Relaxed crystal structures

Sc3N2 (P-3m1), relaxed in r2SCAN+D4:
{"group": "P-3m1", "cell": {"a": 3.202, "c": 7.887}, "sites": [["Sc", "1a", 0, 0, 0], ["Sc", "2d", "1/3", "2/3", 0.314], ["N", "2d", "1/3", "2/3", 0.8302]]}

ScTi2N2 (P-3m1), relaxed in r2SCAN+D4:
{"group": "P-3m1", "cell": {"a": 3.064, "c": 7.375}, "sites": [["Sc", "1a", 0, 0, 0], ["Ti", "2d", "1/3", "2/3", 0.3289], ["N", "2d", "1/3", "2/3", 0.8147]]}

ScNb2N2 (P-3m1), relaxed in r2SCAN+D4:
{"group": "P-3m1", "cell": {"a": 3.04, "c": 7.782}, "sites": [["Sc", "1a", 0, 0, 0], ["Nb", "2d", "1/3", "2/3", 0.3389], ["N", "2d", "1/3", "2/3", 0.8307]]}

ScNb2N2 (R-3m), relaxed in r2SCAN+D4:
{"group": "R-3m", "cell": {"a": 3.081, "c": 22.876}, "sites": [["Sc", "3a", 0, 0, 0], ["Nb", "6c", 0, 0, 0.2202], ["N", "6c", 0, 0, 0.3912]]}

Ti2Al2N (P-3m1), relaxed in r2SCAN+D4:
{"group": "P-3m1", "cell": {"a": 2.948, "c": 9.012}, "sites": [["N", "1a", 0, 0, 0], ["Ti", "2d", "1/3", "2/3", 0.1314], ["Al", "2d", "1/3", "2/3", 0.6243]]}

Ti2Al2C (P-3m1), relaxed in r2SCAN+D4:
{"group": "P-3m1", "cell": {"a": 3.034, "c": 8.851}, "sites": [["C", "1a", 0, 0, 0], ["Ti", "2d", "1/3", "2/3", 0.132], ["Al", "2d", "1/3", "2/3", 0.6197]]}

Sc2ZrN2 (P-3m1), relaxed in r2SCAN+D4:
{"group": "P-3m1", "cell": {"a": 3.231, "c": 7.896}, "sites": [["Zr", "1a", 0, 0, 0], ["Sc", "2d", "1/3", "2/3", 0.3159], ["N", "2d", "1/3", "2/3", 0.8279]]}

Sc2TiN2 (P-3m1), relaxed in r2SCAN+D4:
{"group": "P-3m1", "cell": {"a": 3.131, "c": 7.658}, "sites": [["Ti", "1a", 0, 0, 0], ["Sc", "2d", "1/3", "2/3", 0.3099], ["N", "2d", "1/3", "2/3", 0.8424]]}

LuSc2N2 (P-3m1), relaxed in r2SCAN+D4:
{"group": "P-3m1", "cell": {"a": 3.262, "c": 8.039}, "sites": [["Lu", "1a", 0, 0, 0], ["Sc", "2d", "1/3", "2/3", 0.3177], ["N", "2d", "1/3", "2/3", 0.8224]]}

Ti2Zn2N (P-3m1), relaxed in r2SCAN+D4:
{"group": "P-3m1", "cell": {"a": 2.973, "c": 8.628}, "sites": [["N", "1a", 0, 0, 0], ["Ti", "2d", "1/3", "2/3", 0.1321], ["Zn", "2d", "1/3", "2/3", 0.6168]]}

Li2NbN2 (P-3m1), relaxed in r2SCAN+D4:
{"group": "P-3m1", "cell": {"a": 3.105, "c": 5.503}, "sites": [["Nb", "1a", 0, 0, 0], ["Li", "2d", "1/3", "2/3", 0.6241], ["N", "2d", "1/3", "2/3", 0.2282]]}
